Relaxed surfaces of Cu2In2MgS5 (C2221)

Miller indices refer to the conventional cell with roughly a = 27.8 Å, b = 5.5 Å, c = 5.5 Å. A slab's termination, or an adsorbate's site, needn't be the most stable one. Unless it was free, the lattice is the bulk crystal's, which may come from another functional.

A (011) slab (24 Cu, 24 In, 12 Mg and 60 S atoms), relaxed in r2SCAN+rVV10:
120
Lattice="7.825 0 0 0 27.7538 0 0 0 24.3524" pbc="T T F"
S 0.284 2.564 7.063
S 4.086 8.426 7.07
S 7.763 8.483 7.084
S 3.673 13.962 7.051
S 7.768 19.383 7.058
S 3.889 2.684 7.2
S 0.037 14.017 7.159
S 3.842 19.405 7.199
S 4.113 24.9 7.161
S 7.729 24.964 7.295
In 2.029 9.493 7.688
Mg 5.87 20.544 7.686
Mg 1.825 20.572 7.689
In 6.093 3.587 7.768
Cu 1.997 3.724 7.819
Cu 5.91 9.494 7.773
Cu 1.927 15.037 7.844
In 5.692 14.978 7.775
In 2.091 25.9 7.884
Cu 5.843 26.018 7.939
Mg 0.005 7.009 9.013
Mg 4.007 6.959 8.995
Cu 3.964 12.832 9
Cu 7.804 1.531 9.064
S 1.993 5.574 9.093
S 5.756 11.304 9.093
Cu 7.767 18.346 9.071
S 5.978 0.06 9.25
In 0.06 12.594 9.169
S 1.724 16.788 9.21
Cu 3.836 23.826 9.154
In 3.837 1.348 9.278
S 5.937 5.518 9.269
S 2.174 11.32 9.308
In 3.838 18.066 9.263
S 1.998 22.339 9.338
S 1.763 0.02 9.436
S 5.976 16.817 9.379
S 5.631 22.275 9.357
In 7.687 23.617 9.361
S 7.746 2.798 11.03
S 0.115 8.439 11.029
S 3.857 8.391 11.019
Cu 2.003 9.785 11.027
S 4.001 14.004 11.022
In 5.88 9.826 11.093
S 7.773 19.48 11.118
In 1.968 4.211 11.18
Cu 5.88 4.159 11.159
In 1.905 15.344 11.226
Cu 5.876 15.364 11.17
S 3.778 25.035 11.157
S 4.016 2.807 11.295
S 7.689 13.931 11.274
Mg 1.904 20.92 11.335
Cu 1.894 26.378 11.275
In 5.839 26.429 11.32
S 3.832 19.433 11.355
Mg 5.789 20.871 11.352
S 0.048 24.999 11.428
S 1.866 11.122 12.925
S 5.907 5.557 12.997
Mg 0.01 7.043 13.017
Mg 3.95 6.994 13
In 3.9 12.552 13.032
S 2.05 0.054 13.078
In 0.009 1.467 13.127
Cu 0.02 12.501 13.078
S 5.723 16.684 13.057
Cu 3.863 1.487 13.182
S 1.966 5.603 13.234
S 5.961 11.158 13.195
Cu 3.859 18.036 13.193
In 7.771 18.088 13.172
S 5.738 0.127 13.331
S 1.993 16.674 13.322
S 1.799 22.316 13.323
S 5.882 22.267 13.333
In 3.859 23.703 13.26
Cu 7.736 23.662 13.326
S 0.151 13.897 14.917
S 3.763 2.941 14.973
S 4.108 8.398 14.995
S 7.741 8.462 15.014
In 2.052 9.74 14.992
S 7.565 25.197 15.044
S 0.19 2.911 15.142
In 5.901 4.189 15.09
S 3.761 13.937 15.103
In 5.901 15.225 15.074
S 3.802 19.395 15.083
Cu 5.903 9.949 15.199
In 1.854 26.471 15.183
Cu 1.972 4.469 15.282
Cu 1.935 15.408 15.289
S 7.746 19.451 15.259
Mg 1.909 20.886 15.34
S 3.983 25.181 15.259
Mg 5.732 20.836 15.357
Cu 5.775 26.709 15.352
Cu 3.896 12.141 16.413
Cu 7.812 1.16 16.509
In 7.648 12.023 16.469
Cu 7.742 17.6 16.533
In 4.046 1.101 16.577
In 3.646 17.464 16.585
Cu 3.829 23.371 16.58
Mg 0.089 6.695 16.663
Mg 3.869 6.667 16.667
In 7.71 23.37 16.664
S 2.01 11.087 17.057
S 1.877 0.14 17.194
S 5.897 5.528 17.153
S 5.625 11.023 17.191
S 5.85 16.561 17.153
S 6.066 0.085 17.301
S 1.971 5.506 17.294
S 1.63 16.441 17.289
S 5.653 22.303 17.283
S 1.976 22.36 17.268

A (401) slab (12 Cu, 12 In, 6 Mg and 30 S atoms), relaxed in r2SCAN+rVV10 with the first 22 atoms held:
60
Lattice="5.5416 0 0 -2.7708 17.7384 0 0 0 27.2031" pbc="T T F"
S 1.381 9.135 11.389
Cu 2.771 10.967 11.492
S 1.546 12.904 11.715
Cu 2.771 14.842 11.938
S 1.381 16.674 12.041
In 0 0.961 12.397
S 4.088 2.948 12.663
Mg 0 4.893 12.797
S 4.225 6.923 13.029
Cu 0 8.813 13.207
S -1.381 10.657 13.301
In 0 12.692 13.65
S -1.546 14.625 13.876
In 0 16.558 14.102
S 1.389 0.855 14.451
Cu 2.771 2.699 14.544
S 1.454 4.588 14.723
Mg 2.771 6.618 14.955
S 1.317 8.563 15.089
In 2.771 10.551 15.355
S 1.381 12.576 15.711
Cu 2.771 14.408 15.814
S 1.338 9.546 7.115
S 1.397 13.259 7.756
Cu 2.784 8.238 7.952
Cu 2.359 11.258 8.106
S 1.221 17.276 8.076
S 4.037 3.407 8.473
In 2.392 15.289 8.653
Mg 5.265 1.447 8.758
S 4.27 7.127 9.018
In 0.133 9.215 9.214
Cu -0.335 5.011 9.369
S -1.519 11.09 9.582
In -0.03 13.019 9.773
Cu 0.162 17.033 10.098
S -1.266 15.167 10.185
S 1.47 1.113 10.398
Mg 2.829 3.184 10.514
S 1.349 5.116 10.793
In 2.783 7.133 11.034
S 1.509 16.338 16.047
Cu 0.07 0.464 16.306
S 4.268 2.374 16.299
In -0.031 4.525 16.723
S 4.051 6.458 16.992
Mg 0.063 8.35 17.23
S -1.297 10.399 17.348
S -1.292 14.061 17.571
Cu 0.157 12.219 17.661
In 2.41 2.286 17.845
In -0.03 16.186 18.05
S 1.141 0.302 18.321
Cu 2.288 6.264 18.372
S 1.359 4.269 18.76
Mg 2.52 10.014 18.992
In 2.357 13.927 19.12
S 1.307 8.035 19.227
S 1.228 11.903 19.663
S 1.438 15.96 19.963

A (111) slab (12 Cu, 12 In, 6 Mg and 30 S atoms), relaxed in r2SCAN+rVV10 with the first 20 atoms held:
60
Lattice="7.825 0 0 1.9623 14.0141 0 0 0 25.4966" pbc="T T F"
S 3.767 1.37 11.044
S 7.91 1.339 11.262
Cu 1.926 2.725 11.346
In 5.839 2.703 11.343
S 3.977 6.932 11.937
S 7.701 6.932 11.942
In 1.926 8.308 12.133
Cu 5.839 8.286 12.13
S 7.908 12.391 12.595
S 3.769 12.36 12.819
Cu 1.926 13.739 12.899
In 5.839 13.734 12.898
S 1.923 3.818 13.381
S 5.83 3.792 13.567
Mg 3.876 5.235 13.676
Mg 7.789 5.229 13.675
S 5.723 9.399 14.146
S 2.03 9.367 14.375
Cu 3.876 10.74 14.452
In 7.789 10.745 14.452
S 4.123 1.803 7.173
S 7.717 1.908 7.239
In 2.073 2.683 7.959
Cu 5.853 2.847 8.022
S 3.788 7.546 7.958
S 7.923 7.497 7.951
In 5.87 8.501 8.673
S 3.957 12.993 8.698
Cu 1.933 8.439 8.772
S 7.574 12.832 8.817
Cu 3.893 0.314 8.9
In 7.623 0.122 8.992
S 5.851 4.455 9.579
S 1.958 4.378 9.739
Mg 7.854 5.832 9.71
Mg 3.861 5.861 9.705
S 1.789 10.021 10.345
In 3.871 11.39 10.51
Cu 7.792 11.426 10.508
S 5.944 10.005 10.597
S 7.616 0.833 14.891
S 4.017 0.846 15.116
In 1.878 2.116 15.195
Cu 5.902 2.331 15.364
S 7.958 6.348 15.835
S 3.782 6.373 15.845
In 5.896 7.686 15.962
Cu 1.949 7.871 16.17
Cu 5.785 12.91 16.182
S 3.841 11.916 16.455
S 7.647 11.827 16.711
In 9.632 13.471 17.038
Mg 3.956 4.33 17.147
Mg 7.727 4.338 17.165
S 5.846 3.038 17.539
S 1.924 3.123 17.454
In 3.68 9.803 17.673
Cu 7.772 9.849 17.701
S 5.849 8.766 18.182
S 1.697 8.654 18.302
